Relaxed surfaces of La2InO2 (I4/mmm)

Miller indices refer to the conventional cell with roughly a = 4.1 Å, c = 13.8 Å. A slab's termination, or an adsorbate's site, needn't be the most stable one. Unless it was free, the lattice is the bulk crystal's, which may come from another functional.

A (001) slab (8 In, 16 La and 16 O atoms), relaxed in PBEsol:
40
Lattice="5.7538 0 0 0 11.5141 0 0 0 29.4654" pbc="T T F"
In 0 0.445 7.951
In 2.877 2.434 7.95
La 2.877 5.652 10.116
La 0 8.743 10.117
La 2.877 0.047 10.198
La 0 2.833 10.197
O 1.438 7.197 11.037
O 4.315 7.197 11.037
O 1.438 1.44 11.349
O 4.315 1.44 11.349
O 1.438 4.34 11.253
O 4.316 4.34 11.253
O 1.439 10.054 11.253
O 4.315 10.054 11.253
La 0 5.815 12.461
La 2.877 8.579 12.461
La 2.877 2.905 12.574
La 0 11.49 12.574
In 0 3.069 14.733
In 2.877 5.74 14.733
In 0 8.654 14.733
In 2.877 11.326 14.733
La 2.877 2.905 16.892
La 0 11.49 16.891
La 0 5.815 17.004
La 2.877 8.579 17.004
O 1.438 1.44 18.116
O 4.315 1.44 18.116
O 1.438 4.34 18.212
O 4.316 4.34 18.212
O 1.439 10.054 18.212
O 4.315 10.054 18.212
O 1.438 7.197 18.428
O 4.315 7.197 18.428
La 2.877 0.047 19.268
La 0 2.833 19.268
La 2.877 5.652 19.349
La 0 8.743 19.349
In 0 0.445 21.515
In 2.877 2.434 21.515

A (001) slab (4 In, 8 La and 8 O atoms), relaxed in PBEsol with the first 8 atoms held:
20
Lattice="5.7538 0 0 0 5.7571 0 0 0 27.1964" pbc="T T F"
In 0 0 12.464
In 2.877 2.879 12.464
La 2.877 0 14.733
La 0 2.879 14.733
O 1.438 1.439 15.92
O 4.315 1.439 15.92
O 1.438 4.318 15.92
O 4.315 4.318 15.92
La 0 0 8.029
La 2.877 2.878 8.029
O 1.438 1.439 9.009
O 4.315 1.439 9.01
O 1.439 4.318 9.009
O 4.315 4.318 9.01
La 2.877 0 10.378
La 0 2.878 10.377
La 5.749 0 17.061
La 2.882 2.878 17.059
In 2.213 5.755 19.575
In 0.798 2.875 19.652

A (103) slab (8 In, 16 La and 16 O atoms), relaxed in PBEsol with the first 20 atoms held:
40
Lattice="8.1394 0 0 2.0313 9.2223 0 0 0 26.3167" pbc="T T F"
O 4.071 6.425 10.87
O 8.141 6.425 10.87
In 2.038 1.141 11.633
In 6.108 1.141 11.633
La 4.072 4.188 11.61
La 8.142 4.188 11.61
La 2.036 7.315 11.656
La 6.106 7.315 11.656
O 2.037 5.078 12.396
O 6.107 5.078 12.396
O 4.073 3.732 13.921
O 8.143 3.732 13.921
La 4.074 1.495 14.66
La 8.144 1.495 14.66
La 2.038 4.622 14.707
La 6.108 4.622 14.707
In 4.072 7.669 14.684
In 8.142 7.669 14.684
O 2.04 2.385 15.446
O 6.109 2.385 15.446
O 4.07 8.78 7.755
O 8.14 8.78 7.755
La 4.073 0.438 8.429
La 8.143 0.438 8.429
La 4.071 6.621 8.601
La 8.14 6.621 8.601
In 2.037 3.307 9
In 6.108 3.307 9
O 2.036 7.501 9.23
O 6.105 7.501 9.23
O 4.075 1.309 17.086
O 8.144 1.309 17.086
In 4.072 5.503 17.317
In 8.143 5.503 17.317
La 2.04 2.189 17.716
La 6.109 2.189 17.716
La 2.037 8.372 17.888
La 6.107 8.372 17.888
O 2.04 0.03 18.561
O 6.11 0.03 18.561

A (105) slab (10 In, 20 La and 20 O atoms), relaxed in PBEsol with the first 20 atoms held:
50
Lattice="8.1394 0 0 -2.0407 12.3004 0 0 0 27.0756" pbc="T T F"
La 0 2.61 11.661
La 4.07 2.61 11.661
O 0.001 0.259 11.822
O 4.071 0.259 11.822
In 2.034 5.568 12.394
In 6.103 5.568 12.394
O -0.003 10.877 12.966
O 4.066 10.877 12.966
La -0.002 8.526 13.128
La 4.067 8.526 13.128
La 2.031 11.544 13.948
La 6.101 11.544 13.948
O 2.033 9.194 14.11
O 6.102 9.194 14.11
In 2.036 2.202 14.681
In 6.106 2.202 14.681
O -0.001 7.51 15.253
O 4.069 7.51 15.253
La 0 5.16 15.415
La 4.07 5.16 15.415
O 2.038 5.332 8.465
O 6.101 5.333 8.468
La 2.031 3.114 8.593
La 6.108 3.12 8.597
In -0.007 9.36 8.594
O 0.001 3.584 9.419
O 4.069 3.58 9.417
La 0.001 5.995 9.423
La 4.068 5.97 9.414
In 5.884 8.836 10.245
In 2.242 8.836 10.256
O 2.035 1.895 10.525
O 6.105 1.856 10.501
La 4.065 11.829 10.923
La -0.006 11.873 10.934
La 2.036 8.198 16.142
La 6.103 8.24 16.152
O 2.035 5.875 16.55
O 6.104 5.912 16.575
In -0.215 11.231 16.819
In 4.279 11.229 16.827
La 0.002 1.8 17.661
La 4.069 1.774 17.652
O 0.001 4.19 17.658
O 4.069 4.185 17.656
La 6.101 4.649 18.479
La 2.038 4.656 18.482
In 2.034 10.71 18.486
O 2.032 2.437 18.61
O 6.109 2.435 18.608

A (107) slab (12 In, 24 La and 24 O atoms, net moment 1.9 μB), relaxed in PBEsol with the first 24 atoms held:
60
Lattice="8.1394 0 0 2.0267 15.8327 0 0 0 25.7723" pbc="T T F"
La 4.065 15.386 10.845
La 8.135 15.386 10.845
La 2.034 8.858 11.374
La 6.103 8.858 11.374
O 2.033 11.207 11.553
O 6.102 11.207 11.553
In 4.072 2.375 11.998
In 8.142 2.375 11.998
O 4.069 9.376 12.442
O 8.138 9.376 12.442
La 4.067 11.725 12.622
La 8.137 11.725 12.622
La 2.036 5.196 13.151
La 6.106 5.196 13.151
O 2.035 7.545 13.33
O 6.105 7.545 13.33
In 2.031 14.546 13.775
In 6.101 14.546 13.775
O 4.071 5.715 14.219
O 8.141 5.715 14.219
La 4.07 8.064 14.399
La 8.139 8.064 14.399
La 2.038 1.535 14.927
La 6.108 1.535 14.927
La 4.073 0.654 7.966
La 8.143 0.654 7.966
O 4.073 2.883 8.191
O 8.143 2.883 8.191
In 4.069 9.073 8.693
In 8.138 9.073 8.693
O 2.038 0.977 8.862
O 6.108 0.977 8.862
La 2.038 3.369 9.226
La 6.108 3.369 9.226
La 2.032 12.462 9.63
La 6.101 12.462 9.63
O 2.031 14.827 9.58
O 6.1 14.827 9.58
In 4.07 6.323 9.982
In 8.14 6.323 9.982
O 4.066 12.984 10.542
O 8.136 12.984 10.542
O 2.037 3.938 15.23
O 6.107 3.938 15.23
In 2.033 10.598 15.791
In 6.103 10.598 15.791
La 4.072 4.459 16.142
La 8.142 4.459 16.142
O 4.073 2.095 16.193
O 8.142 2.095 16.193
La 4.066 13.553 16.546
La 8.135 13.553 16.546
O 2.039 0.111 16.91
O 6.108 0.111 16.91
In 2.035 7.848 17.08
In 6.104 7.848 17.08
O 2.031 14.038 17.582
O 6.1 14.038 17.582
La 4.073 0.435 17.806
La 8.143 0.435 17.806
